Relaxed structures from a DFT study of one Al atom on free-standing monolayer InSe with one Se vacancy in the upper face

They can include metastable forms and reference structures, such as a clean host or a free molecule. Learned potentials proposed many of the starting structures, and made any amorphous part.

A slab (AlIn32Se31, net moment 1 μB), relaxed in r2SCAN+rVV10:
64
Lattice="16.0297 0 0 -8.0149 13.8821 0 0 0 19" pbc="T T F"
Se 7.938 13.877 6.13
Se 11.948 0.007 6.19
Se -2.03 3.537 6.206
Se -2.003 10.421 6.235
Se 5.98 10.402 6.236
Se 9.993 10.416 6.206
Se 3.933 0.02 6.286
Se 7.97 0.019 6.286
Se 1.944 3.455 6.313
Se 5.955 3.474 6.304
Se 9.971 3.488 6.28
Se 3.979 6.922 6.319
Se 7.966 6.933 6.276
Se -4.021 6.963 6.254
Se -0.014 6.957 6.275
Se 1.987 10.42 6.256
In 13.973 1.184 7.441
In 5.946 1.148 7.543
In 10.002 1.162 7.538
In 12.002 4.639 7.519
In -2.016 8.119 7.533
In 9.987 8.118 7.48
In -4.031 11.558 7.471
In -0.011 11.575 7.533
In 3.995 11.599 7.502
In 7.984 11.607 7.487
In 1.866 1.111 7.572
In -0.051 4.645 7.567
In 3.938 4.604 7.594
In 7.967 4.626 7.564
In 1.978 8.119 7.555
In 5.979 8.121 7.557
In 1.239 0.944 10.313
In 5.987 1.178 10.335
In 10.08 1.179 10.33
In 14.248 1.278 10.255
In 11.992 4.648 10.307
In 9.985 8.034 10.266
In -2.004 8.133 10.324
In 2.012 8.145 10.339
In 6.018 8.168 10.344
In -3.971 11.551 10.251
In 0.037 11.591 10.32
In 4.076 11.643 10.287
In 8.133 11.878 10.303
In 3.899 4.555 10.379
In 7.953 4.619 10.352
In -0.04 4.676 10.362
Se 3.765 0.026 11.46
Se 12.196 0.087 11.527
Se 6.135 10.557 11.537
Se 8.022 0.026 11.592
Se 1.868 3.325 11.573
Se 5.953 3.454 11.649
Se 9.993 3.493 11.6
Se 13.972 3.542 11.629
Se 4.003 6.943 11.59
Se -4.025 6.974 11.583
Se 0 7.004 11.622
Se 7.998 6.952 11.611
Se -5.976 10.393 11.588
Se -1.988 10.459 11.6
Se 2.073 10.481 11.588
Al -6.223 12.79 12.87

A slab (AlIn32Se31, net moment 1 μB), relaxed in r2SCAN+rVV10:
64
Lattice="16.0297 0 0 -8.0149 13.8821 0 0 0 19" pbc="T T F"
Se -7.968 13.866 6.127
Se 1.999 3.522 6.202
Se 1.967 10.402 6.234
Se 6.001 10.404 6.202
Se 10.015 10.385 6.237
Se -3.963 13.87 6.183
Se 8.024 -0.001 6.279
Se 12.061 0.005 6.291
Se -1.979 3.433 6.31
Se 6.026 3.472 6.279
Se 10.038 3.459 6.299
Se -0.02 6.936 6.272
Se 3.989 6.949 6.254
Se 8.028 6.92 6.277
Se 12.015 6.903 6.321
Se -2.022 10.4 6.255
In 2.03 1.169 7.437
In 5.995 1.144 7.534
In 10.043 1.133 7.539
In 3.995 4.624 7.517
In 1.98 8.099 7.531
In 6.008 8.109 7.481
In 3.994 11.54 7.471
In -4.028 11.583 7.5
In -0.025 11.558 7.531
In 8.011 11.596 7.477
In 14.132 1.094 7.575
In 0.016 4.623 7.563
In 8.03 4.612 7.564
In 12.057 4.582 7.592
In -2.011 8.099 7.553
In 10.017 8.104 7.559
In 14.758 0.897 10.312
In 5.919 1.162 10.325
In 9.99 1.164 10.33
In 1.763 1.254 10.254
In 4.008 4.634 10.304
In 6.013 8.033 10.268
In -2.045 8.119 10.337
In 1.966 8.108 10.322
In 9.98 8.152 10.346
In 3.93 11.529 10.251
In -4.107 11.626 10.285
In -0.073 11.571 10.318
In 7.857 11.856 10.292
In 12.101 4.523 10.378
In 0.007 4.644 10.359
In 8.044 4.608 10.351
Se 12.197 0.006 11.454
Se 3.813 0.067 11.53
Se 9.858 10.546 11.533
Se 7.967 0.004 11.594
Se 14.133 3.283 11.568
Se 10.041 3.438 11.649
Se 2.03 3.521 11.626
Se 6.006 3.477 11.596
Se 7.997 6.941 11.612
Se 11.994 6.917 11.586
Se -0.036 6.974 11.619
Se 3.995 6.962 11.58
Se 1.948 10.432 11.598
Se 5.945 10.394 11.598
Se -2.108 10.456 11.585
Al 6.149 12.81 12.873

A slab (AlIn32Se31, net moment 1 μB), relaxed in r2SCAN+rVV10:
64
Lattice="16.0297 0 0 -8.0149 13.8821 0 0 0 19" pbc="T T F"
Al -0.022 2.265 6.007
Se 4.032 0.009 7.526
Se 1.979 3.501 7.546
Se 5.984 10.4 7.532
Se 10.028 10.385 7.516
Se -7.959 13.878 7.475
Se 8.047 0.013 7.615
Se 6.023 3.469 7.589
Se 10.048 3.453 7.607
Se -0.009 6.94 7.588
Se 3.998 6.939 7.59
Se 8.022 6.924 7.577
Se 12.028 6.909 7.613
Se -2.006 10.413 7.559
Se 2.001 10.417 7.58
Se 4.063 13.879 7.63
Se -1.961 3.43 7.669
In 6.02 8.108 8.835
In -4.025 11.575 8.808
In 2.062 1.143 8.905
In 6.009 1.143 8.862
In 10.065 1.141 8.906
In 4.05 4.643 8.873
In 8.035 4.619 8.866
In 11.991 4.631 8.934
In 0.026 4.683 8.949
In -2.008 8.117 8.863
In 1.994 8.114 8.864
In 10.016 8.108 8.85
In 4.015 11.545 8.881
In 8.017 11.483 8.864
In -0.008 11.563 8.857
In 14.095 1.056 9.002
In -2.04 8.145 11.648
In 6.016 8.101 11.62
In 9.971 8.159 11.639
In -4.113 11.63 11.594
In -0.051 11.581 11.642
In 10.125 1.129 11.693
In 1.637 1.208 11.719
In 5.933 1.156 11.651
In 3.996 4.617 11.663
In 8.049 4.608 11.653
In 12.091 4.552 11.723
In 0.001 4.659 11.742
In 1.975 8.125 11.652
In 3.993 11.56 11.675
In 7.792 11.84 11.69
In 14.62 0.815 11.765
Se 3.812 0.064 12.845
Se 9.868 10.537 12.833
Se 8.004 0.021 12.889
Se 12.214 0.002 12.881
Se 14.108 3.312 12.894
Se 6.018 3.473 12.914
Se 8.009 6.934 12.907
Se 11.995 6.949 12.89
Se -0.041 7.003 12.946
Se 3.995 6.954 12.888
Se 1.951 10.435 12.928
Se -2.105 10.475 12.891
Se 10.039 3.449 12.959
Se 2.015 3.529 12.993
Se 5.961 10.363 12.954

A slab (AlIn32Se31, net moment 1 μB), relaxed in r2SCAN+rVV10:
64
Lattice="16.0297 0 0 -8.0149 13.8821 0 0 0 19" pbc="T T F"
Al 8.028 11.571 5.904
Se 1.991 3.487 7.589
Se 6.025 3.466 7.634
Se -0.01 6.939 7.639
Se 8.022 6.913 7.64
Se -2.024 10.411 7.627
Se 2.014 10.416 7.642
Se 8.055 13.737 7.608
Se -3.967 13.88 7.571
Se 8.041 0.009 7.657
Se -1.967 3.406 7.696
Se 10.046 3.45 7.655
Se 12.019 6.914 7.68
Se 4.01 6.953 7.65
Se 6.054 10.432 7.66
Se 9.967 10.414 7.652
Se 4.038 13.871 7.676
In 2.052 1.161 8.884
In 6.015 1.151 8.911
In 0.02 4.627 8.942
In 3.998 4.609 8.888
In 8.035 4.594 8.923
In -2.001 8.103 8.923
In 1.988 8.101 8.919
In 6.03 8.072 8.923
In 10.008 8.062 8.942
In -4.004 11.605 8.898
In -0.009 11.564 8.905
In 10.048 1.146 8.952
In 14.077 1.085 9.008
In 12.055 4.582 8.951
In 3.993 11.573 8.962
In 8.017 11.523 9.224
In 10.119 1.136 11.741
In 1.643 1.233 11.699
In 5.929 1.16 11.702
In 3.999 4.618 11.674
In 8.044 4.598 11.711
In 12.083 4.557 11.739
In 0.001 4.669 11.735
In -2.034 8.14 11.706
In 1.976 8.123 11.705
In 6.021 8.114 11.714
In 9.972 8.159 11.737
In -4.121 11.626 11.689
In -0.047 11.587 11.689
In 14.599 0.908 11.787
In 4.013 11.564 11.761
In 7.815 11.912 12.042
Se 8 0.024 12.94
Se 12.224 0.024 12.925
Se 3.792 0.082 12.889
Se 3.992 6.941 12.936
Se 12.002 6.939 12.947
Se -2.091 10.475 12.947
Se -1.922 3.352 12.95
Se 2.009 3.53 13.005
Se 6.005 3.475 12.963
Se 10.045 3.452 13.007
Se 8.007 6.921 12.982
Se -0.035 6.994 12.993
Se 1.952 10.44 12.977
Se 9.918 10.5 12.991
Se 5.923 10.342 13.096

A slab (AlIn32Se31, net moment 1 μB), relaxed in r2SCAN+rVV10:
64
Lattice="16.0297 0 0 -8.0149 13.8821 0 0 0 19" pbc="T T F"
Al 6.039 12.746 5.982
Se 7.937 13.834 7.544
Se -2.003 3.491 7.582
Se 5.978 3.453 7.636
Se 10.001 3.469 7.629
Se -4.003 6.941 7.626
Se 0.006 6.94 7.622
Se 8.003 6.929 7.63
Se -5.991 10.4 7.573
Se -2.003 10.419 7.62
Se 2.006 10.414 7.608
Se 5.989 10.398 7.574
Se 3.986 13.874 7.585
Se 7.984 0.01 7.656
Se 1.968 3.426 7.674
Se 4 6.91 7.656
Se -4.066 13.876 7.672
In 5.959 1.149 8.935
In 9.969 1.179 8.93
In -0.023 4.634 8.927
In 3.974 4.588 8.938
In 7.983 4.61 8.906
In 12.029 4.622 8.887
In 6.004 8.049 8.927
In -1.994 8.105 8.898
In 1.996 8.101 8.904
In 10.019 8.108 8.883
In -4.017 11.546 8.922
In -0.003 11.56 8.904
In 3.983 11.553 8.915
In 1.962 1.135 9.022
In 14.004 1.213 8.954
In 8.053 11.51 8.95
In 5.902 1.138 11.723
In 10.098 1.162 11.723
In 3.937 4.548 11.726
In 7.971 4.602 11.693
In 12.029 4.625 11.672
In -0.005 4.653 11.721
In -1.977 8.117 11.687
In 2.033 8.136 11.689
In 10.02 8.106 11.669
In 6.053 8.168 11.72
In -3.996 11.553 11.716
In 0.044 11.577 11.688
In 4.108 11.627 11.697
In 1.408 0.822 11.781
In 14.39 1.223 11.77
In 8.245 11.846 11.768
Se 3.813 0.004 12.903
Se 8.018 0.021 12.929
Se 12.216 0.072 12.908
Se 1.913 3.313 12.91
Se -3.995 6.949 12.93
Se 4.027 6.939 12.929
Se 8.025 6.93 12.949
Se 2.09 10.464 12.949
Se 6.165 10.54 12.913
Se -2.018 3.547 13.018
Se 5.978 3.452 12.996
Se 10.013 3.487 12.955
Se 0.037 6.984 12.971
Se -5.956 10.361 13.015
Se -1.954 10.429 12.969

A slab (AlIn32Se31, net moment 1 μB), relaxed in r2SCAN+rVV10:
64
Lattice="16.0297 0 0 -8.0149 13.8821 0 0 0 19" pbc="T T F"
Se -1.984 3.513 6.748
Se -5.952 10.363 6.684
Se 5.948 10.359 6.679
Se 3.967 13.849 6.731
Se 5.982 3.45 6.833
Se 1.969 3.497 6.778
Se 10.034 3.454 6.826
Se -3.974 6.931 6.752
Se 3.969 6.918 6.76
Se 8.012 6.936 6.814
Se -3.993 13.845 6.766
Se -0.013 13.873 6.781
Se -0.001 6.917 6.867
Se -2.024 10.425 6.858
Se 2.018 10.423 6.854
In 5.955 8.086 8.032
In 10.069 8.086 8.032
Se 7.986 13.805 7.991
In 6.012 1.117 8.085
In 10.004 1.114 8.069
In -0.016 4.595 8.143
In 3.977 4.644 8.079
In 8.01 4.614 8.068
In 12.045 4.652 8.063
In -2.015 8.096 8.096
In 2.012 8.097 8.095
In -4.076 11.558 8.103
In -0.001 11.577 8.096
In 4.071 11.573 8.084
In 2.312 1.328 8.225
In 13.643 1.367 8.232
In 8.01 10.948 8.259
Al 8.013 13.865 10.458
In 8.012 4.618 10.842
In 5.991 8.105 10.829
In 10.045 8.094 10.829
In 6.01 1.137 10.88
In 10.029 1.138 10.865
In 4.002 4.673 10.873
In 12.026 4.674 10.858
In -2.023 8.116 10.878
In 2.028 8.119 10.876
In -4.073 11.591 10.914
In 0.006 11.595 10.873
In 4.087 11.606 10.896
In -0.006 4.631 10.951
In 2.191 1.365 11.059
In 13.866 1.379 11.054
In 8.044 11.338 11.063
Se 6.002 3.473 12.117
Se 10.027 3.473 12.104
Se 8.015 6.946 12.075
Se 0.004 6.99 12.141
Se -2.011 10.442 12.123
Se 2.031 10.448 12.114
Se 8.021 0.015 12.165
Se -4.012 6.955 12.162
Se 4.017 6.96 12.164
Se 11.972 0.001 12.259
Se -2.051 3.645 12.321
Se 2.039 3.63 12.32
Se -5.922 10.289 12.288
Se 5.946 10.312 12.267
Se -3.948 13.873 12.277

A slab (AlIn32Se31, net moment 1 μB), relaxed in r2SCAN+rVV10:
64
Lattice="16.0297 0 0 -8.0149 13.8821 0 0 0 19" pbc="T T F"
Se -0.183 0.396 6.267
Se 5.595 10.309 6.386
Se -2.067 3.723 6.732
Se 8.023 -0.001 6.928
Se 5.99 3.448 6.872
Se 10.029 3.441 6.898
Se -0.034 6.985 6.869
Se 1.834 10.389 6.854
Se 1.953 3.41 6.982
Se 4.016 6.948 6.975
Se 8.06 6.964 6.98
Se 11.945 7.064 6.984
Se -2.124 10.438 6.978
Se 4.234 13.713 6.991
Se -4.048 13.804 6.984
Al 6.507 12.461 7.065
Se 9.791 10.556 7.171
In 1.791 0.971 8.119
In 14.14 1.503 8.116
In 6.047 8.245 8.108
In 10.023 1.147 8.201
In 5.965 1.155 8.191
In 3.991 4.583 8.187
In 7.984 4.594 8.169
In -0.042 4.691 8.163
In 11.993 4.708 8.162
In -2.008 8.121 8.23
In 1.952 8.089 8.177
In 3.853 11.31 8.204
In -0.093 11.566 8.212
In 9.981 8.201 8.336
In -4.097 11.543 8.361
In 8.013 11.486 8.984
In 14.49 1.232 10.935
In 12.067 4.601 10.94
In 6.095 8.216 10.949
In 1.389 0.827 10.985
In 5.911 1.126 10.984
In 10.142 1.119 10.99
In 3.984 4.543 10.958
In 7.994 4.565 10.958
In 0.004 4.67 10.961
In -1.951 8.103 11.024
In 2.027 8.129 10.961
In 4.191 11.504 10.98
In 0.056 11.564 10.986
In 10.064 8.121 11.122
In -4.006 11.484 11.159
In 8.391 11.71 11.712
Se 12.326 0.026 12.026
Se 3.773 0.029 12.15
Se 1.942 3.32 12.091
Se 4.065 6.938 12.123
Se 8.043 0.022 12.197
Se 10.05 3.444 12.207
Se 7.996 6.893 12.217
Se 2.105 10.453 12.233
Se 5.995 3.432 12.267
Se -1.977 3.501 12.257
Se -3.934 6.875 12.269
Se 0.069 6.961 12.28
Se -1.891 10.41 12.326
Se 6.092 10.415 12.428
Se -5.716 10.195 12.733

A slab (AlIn32Se31, net moment 1 μB), relaxed in r2SCAN+rVV10:
64
Lattice="16.0297 0 0 -8.0149 13.8821 0 0 0 19" pbc="T T F"
Se -1.986 3.479 6.796
Se 1.976 3.473 6.811
Se 5.995 3.454 6.813
Se 10.024 3.456 6.81
Se -3.99 6.929 6.784
Se -0.002 6.939 6.843
Se 3.984 6.923 6.789
Se 8.011 6.927 6.798
Se -5.989 10.384 6.753
Se -2.014 10.42 6.84
Se 2.011 10.42 6.839
Se 5.985 10.382 6.756
Se -4.016 13.867 6.822
Se -0.008 13.881 6.809
Se 4.001 13.871 6.81
Se 7.993 13.806 7.043
In 10.032 8.088 8.048
In 6.004 1.142 8.092
In 10.016 1.142 8.087
In 2.032 1.176 8.116
In 13.958 1.196 8.136
In -0.01 4.625 8.119
In 3.991 4.622 8.075
In 8.011 4.615 8.07
In 12.032 4.625 8.066
In -2.016 8.098 8.096
In 2.011 8.099 8.096
In 5.991 8.087 8.052
In -4.045 11.552 8.101
In -0.001 11.575 8.099
In 4.041 11.562 8.096
In 8.012 11.359 8.168
In 5.994 8.066 10.838
In 10.037 8.059 10.834
In 6.023 1.154 10.879
In 10.009 1.154 10.874
In 2.153 1.365 10.915
In 13.897 1.382 10.937
In 8.011 4.613 10.852
In -0.006 4.669 10.916
In 4.024 4.671 10.862
In 12 4.674 10.852
In -2.02 8.12 10.881
In 2.021 8.124 10.88
In -4.052 11.571 10.896
In 0.004 11.586 10.88
In 4.061 11.584 10.89
In 8.039 11.331 10.97
Al 8.004 13.834 11.567
Se 6.005 3.474 12.138
Se 10.02 3.476 12.132
Se 8.014 6.928 12.107
Se -2.01 10.44 12.143
Se 2.022 10.444 12.14
Se 4.028 0.01 12.194
Se 8.015 0.009 12.172
Se 12 0.017 12.19
Se -2.05 3.633 12.247
Se 2.036 3.608 12.238
Se -4.008 6.948 12.161
Se 4.007 6.948 12.164
Se 0.002 6.997 12.156
Se -5.934 10.279 12.226
Se 5.953 10.298 12.214

A slab (AlIn32Se31, net moment 1 μB), relaxed in r2SCAN+rVV10:
64
Lattice="16.0297 0 0 -8.0149 13.8821 0 0 0 19" pbc="T T F"
Se 5.845 10.273 6.508
Se 3.805 13.807 6.504
Se 7.843 13.785 6.543
Se -1.986 3.539 6.68
Se 9.998 3.471 6.735
Se 8.005 6.922 6.736
Se 12.011 6.935 6.726
Se 1.896 10.349 6.723
Se -5.942 10.392 6.68
Se 3.933 6.817 6.8
Se -0.028 6.873 6.824
Se -2.076 10.42 6.824
Se -0.145 13.878 6.798
Se 3.859 0.039 6.941
Se 1.964 3.321 6.944
Se 5.961 3.441 6.855
In 13.825 1.121 7.739
In 7.886 11.416 7.733
In 9.962 1.123 7.95
In 3.953 11.539 7.862
In 8.007 4.622 8.036
In 12.027 4.62 7.991
In -2.038 8.078 8.044
In 5.955 8.064 7.952
In 10.014 8.104 7.992
In -0.017 4.566 8.13
In 1.969 8.065 8.052
In -4.067 11.585 8.129
In -0.045 11.554 8.052
In 1.691 0.975 8.19
In 5.917 1.147 8.158
In 3.953 4.55 8.159
Al 0.435 0.253 10.485
In 13.959 1.207 10.539
In 8.027 11.483 10.533
In 10.093 1.162 10.733
In 6.053 8.158 10.735
In 4.035 11.585 10.661
In 12.071 4.647 10.78
In 8.071 4.659 10.818
In -1.989 8.106 10.825
In 2.025 8.111 10.832
In 10.061 8.129 10.781
In 0.022 11.579 10.832
In 6.109 1.197 10.94
In 0.073 4.596 10.935
In 4.092 4.691 10.942
In -3.997 11.647 10.934
In 2.19 1.264 12.041
Se 10.08 3.463 12.044
Se 8.039 6.996 12.045
Se 2.076 10.453 12.044
Se 6.062 10.499 11.962
Se 9.955 10.459 12.05
Se 4.106 13.88 11.965
Se 8.157 0.013 12.1
Se 14.034 3.392 12.051
Se -3.997 6.946 12.09
Se 0.012 6.969 12.117
Se 4.091 7.057 12.102
Se -1.973 10.407 12.117
Se 6.108 3.525 12.184
Se 2.127 3.837 12.496
Se -3.627 13.804 12.496

A slab (AlIn32Se31, net moment 1 μB), relaxed in r2SCAN+rVV10:
64
Lattice="16.0297 0 0 -8.0149 13.8821 0 0 0 19" pbc="T T F"
Se -3.938 13.784 6.486
Se 15.919 0.021 6.59
Se 1.939 3.443 6.576
Se 9.923 3.477 6.626
Se -0.011 6.892 6.635
Se 11.983 6.958 6.617
Se -6.011 10.421 6.59
Se -1.964 10.351 6.632
Se 2.021 10.381 6.641
Se 0.012 13.848 6.621
Se 12.019 0.018 6.678
Se 13.933 3.439 6.67
Se 5.941 3.455 6.66
Se 3.99 6.906 6.724
Se 7.958 6.953 6.659
Se 5.994 10.415 6.658
In 2.033 1.06 7.7
In 5.992 1.099 7.857
In 9.996 1.165 7.91
In -0.066 4.574 7.893
In 3.901 4.558 7.911
In 7.941 4.638 7.927
In 11.929 4.645 7.886
In -2.015 8.045 7.913
In 1.961 8.082 7.935
In 9.982 8.128 7.89
In -3.981 11.522 7.87
In 0.019 11.538 7.911
In 3.995 11.581 7.932
In 8.019 11.594 7.899
In 5.985 8.129 7.966
In 13.995 1.158 8.058
In 2.064 0.569 10.425
In 6.03 1.1 10.642
In 9.98 1.196 10.691
In -0.139 4.512 10.676
In 3.889 4.485 10.718
In 7.889 4.666 10.714
In 11.836 4.72 10.659
In -1.986 8.001 10.704
In 1.987 8.058 10.715
In 9.958 8.167 10.677
In -3.885 11.449 10.675
In 0.075 11.532 10.7
In 4.048 11.623 10.715
In 8.292 11.958 10.678
In 6.02 8.219 10.756
In 14.021 1.192 10.914
Se 1.684 2.915 11.855
Se 3.992 6.865 11.949
Se 6.197 10.654 11.907
Se -3.903 13.764 11.941
Se 11.921 0.027 12.024
Se 5.913 3.399 11.975
Se 9.889 3.508 11.975
Se 13.797 3.634 11.984
Se 0.022 6.817 11.976
Se 7.981 6.983 11.996
Se 11.946 7.009 11.966
Se -1.9 10.314 11.97
Se 2.077 10.375 11.986
Se -5.96 10.455 11.972
Se 0.001 13.856 11.961
Al 0.154 0.783 12.514

A slab (AlIn32Se31, net moment 1 μB), relaxed in r2SCAN+rVV10:
64
Lattice="16.0297 0 0 -8.0149 13.8821 0 0 0 19" pbc="T T F"
Se -2.027 3.538 6.688
Se 1.996 3.541 6.683
Se -3.956 13.835 6.681
Se -0.016 13.848 6.743
Se 3.924 13.835 6.686
Se 5.989 3.47 6.811
Se 10.009 3.468 6.814
Se 4.023 7.005 6.786
Se 7.998 6.977 6.836
Se 11.974 7.003 6.786
Se -0.016 6.933 6.855
Se -2.067 10.42 6.874
Se 2.034 10.42 6.876
Se 6.081 10.502 6.918
Se 9.916 10.502 6.918
Se 7.998 13.857 7.865
In 6.017 1.118 8.034
In 9.979 1.117 8.037
In 3.974 4.679 8.037
In 12.024 4.679 8.04
Al 7.999 11.428 8.041
In -0.014 4.569 8.062
In 7.999 4.634 8.069
In -2.036 8.088 8.106
In 2.004 8.088 8.106
In 6.006 8.121 8.137
In 9.991 8.12 8.137
In -0.017 11.569 8.091
In 2.417 1.387 8.182
In 13.583 1.384 8.186
In 4.011 11.648 8.16
In -4.043 11.651 8.156
In 7.996 10.937 10.697
In 7.997 13.737 10.736
In 6.035 1.113 10.829
In 9.959 1.112 10.832
In 3.971 4.622 10.835
In 7.999 4.62 10.844
In 12.027 4.621 10.838
In -0.015 4.51 10.869
In -2.026 8.049 10.884
In 1.992 8.049 10.885
In 5.95 8.043 10.927
In 10.045 8.045 10.927
In -0.017 11.55 10.877
In 2.325 1.2 10.98
In 13.669 1.198 10.985
In -4.048 11.581 10.959
In 4.015 11.58 10.963
Se 5.989 3.445 12.075
Se 10.008 3.444 12.077
Se -0.017 6.861 12.11
Se -2.012 10.368 12.141
Se 1.977 10.367 12.142
Se 2.027 3.505 12.223
Se 13.973 3.504 12.224
Se 3.969 6.888 12.195
Se 7.998 6.908 12.16
Se 12.027 6.889 12.195
Se -0.019 13.857 12.154
Se 5.961 10.329 12.256
Se 10.034 10.332 12.253
Se -3.824 13.841 12.316
Se 3.788 13.84 12.319
